Relaxed surfaces of TiRuO4 (Cmmm)

Miller indices refer to the conventional cell with roughly a = 6.6 Å, b = 6.7 Å, c = 3.0 Å. A slab's termination, or an adsorbate's site, needn't be the most stable one. Unless it was free, the lattice is the bulk crystal's, which may come from another functional.

A (010) slab with H added as an adsorbate (HO24Ru6Ti6), relaxed in RPBE with the first 22 atoms held:
37
Lattice="6.1225 0 0 0 6.5576 0 0 0 23.8482" pbc="T T F"
O 0 0 6.128
O 3.061 0 6.128
O 1.531 2.056 7.223
O 4.592 2.056 7.223
O 1.531 4.502 7.223
O 4.592 4.502 7.223
Ru 1.531 0 7.265
Ru 4.592 0 7.265
Ti 0 3.279 7.535
Ti 3.061 3.279 7.535
O 0 0 8.609
O 3.061 0 8.609
O 0 3.279 9.357
O 3.061 3.279 9.357
Ti 0 0 10.674
Ti 3.061 0 10.674
O 1.531 1.266 10.674
O 4.592 1.266 10.674
Ru 1.531 3.279 10.674
Ru 4.592 3.279 10.674
O 1.531 5.291 10.674
O 4.592 5.291 10.674
O 0 3.28 11.974
O 3.061 3.283 12.008
O 0 6.543 12.724
O 3.061 6.546 12.72
Ti 0 3.25 13.807
Ti 3.061 3.274 13.827
O 1.513 2.049 14.133
O 4.609 2.049 14.132
Ru 1.502 6.545 14.07
Ru 4.62 6.545 14.07
O 1.497 4.492 14.179
O 4.626 4.491 14.178
O 3.061 6.552 15.093
O 0 0.057 15.56
H 0 5.769 16.044

A (010) slab with C added as an adsorbate (CO24Ru6Ti6, net moment 2.6 μB), relaxed in RPBE with the first 22 atoms held:
37
Lattice="6.1225 0 0 0 6.5576 0 0 0 23.8482" pbc="T T F"
O 0 0 6.128
O 3.061 0 6.128
O 1.531 2.056 7.223
O 4.592 2.056 7.223
O 1.531 4.502 7.223
O 4.592 4.502 7.223
Ru 1.531 0 7.265
Ru 4.592 0 7.265
Ti 0 3.279 7.535
Ti 3.061 3.279 7.535
O 0 0 8.609
O 3.061 0 8.609
O 0 3.279 9.357
O 3.061 3.279 9.357
Ti 0 0 10.674
Ti 3.061 0 10.674
O 1.531 1.266 10.674
O 4.592 1.266 10.674
Ru 1.531 3.279 10.674
Ru 4.592 3.279 10.674
O 1.531 5.291 10.674
O 4.592 5.291 10.674
O 0.001 3.279 11.976
O 3.06 3.279 11.976
O 3.062 0 12.74
O 6.122 0 12.74
Ti 0.003 3.279 13.804
Ti 3.058 3.279 13.804
Ru 1.531 0 14.113
Ru 4.592 0 14.06
O 1.531 2.071 14.104
O 4.592 2.053 14.111
O 1.531 4.487 14.104
O 4.592 4.505 14.111
O 3.163 0 15.365
O 6.021 0 15.365
C 1.531 0 15.978

A (010) slab with C added as an adsorbate (CO24Ru6Ti6, net moment 0.7 μB), relaxed in RPBE with the first 22 atoms held:
37
Lattice="6.1225 0 0 0 6.5576 0 0 0 23.8482" pbc="T T F"
O 0 0 6.128
O 3.061 0 6.128
O 1.531 2.056 7.223
O 4.592 2.056 7.223
O 1.531 4.502 7.223
O 4.592 4.502 7.223
Ru 1.531 0 7.265
Ru 4.592 0 7.265
Ti 0 3.279 7.535
Ti 3.061 3.279 7.535
O 0 0 8.609
O 3.061 0 8.609
O 0 3.279 9.357
O 3.061 3.279 9.357
Ti 0 0 10.674
Ti 3.061 0 10.674
O 1.531 1.266 10.674
O 4.592 1.266 10.674
Ru 1.531 3.279 10.674
Ru 4.592 3.279 10.674
O 1.531 5.291 10.674
O 4.592 5.291 10.674
O 3.064 3.279 11.993
O 6.121 3.279 11.972
O 3.087 0 12.699
O 0.013 0 12.754
Ti 0.003 3.279 13.802
Ti 3.067 3.279 13.82
Ru 1.546 0 13.995
O 1.507 2.053 14.124
O 4.603 2.072 14.147
O 1.507 4.505 14.124
O 4.603 4.485 14.147
Ru 4.664 0 14.168
O 3.013 6.556 15.166
C 5.641 0 15.777
O 5.971 0.001 16.895

A (010) slab with OH added as an adsorbate (HO25Ru6Ti6), relaxed in RPBE with the first 22 atoms held:
38
Lattice="6.1225 0 0 0 6.5576 0 0 0 23.8482" pbc="T T F"
O 0 0 6.128
O 3.061 0 6.128
O 1.531 2.056 7.223
O 4.592 2.056 7.223
O 1.531 4.502 7.223
O 4.592 4.502 7.223
Ru 1.531 0 7.265
Ru 4.592 0 7.265
Ti 0 3.279 7.535
Ti 3.061 3.279 7.535
O 0 0 8.609
O 3.061 0 8.609
O 0 3.279 9.357
O 3.061 3.279 9.357
Ti 0 0 10.674
Ti 3.061 0 10.674
O 1.531 1.266 10.674
O 4.592 1.266 10.674
Ru 1.531 3.279 10.674
Ru 4.592 3.279 10.674
O 1.531 5.291 10.674
O 4.592 5.291 10.674
O 3.061 3.279 11.851
O 0 3.271 11.962
O 0 0.011 12.72
O 3.061 0.01 12.717
Ti 0 3.287 13.774
O 1.513 4.517 14.048
O 4.609 4.517 14.049
Ru 1.528 0.006 14.057
Ru 4.594 0.006 14.057
O 1.518 2.045 14.094
O 4.605 2.045 14.094
Ti 3.061 3.283 14.375
O 0 6.542 15.2
O 3.061 6.528 15.202
O 3.061 3.392 16.185
H 3.069 4.228 16.681
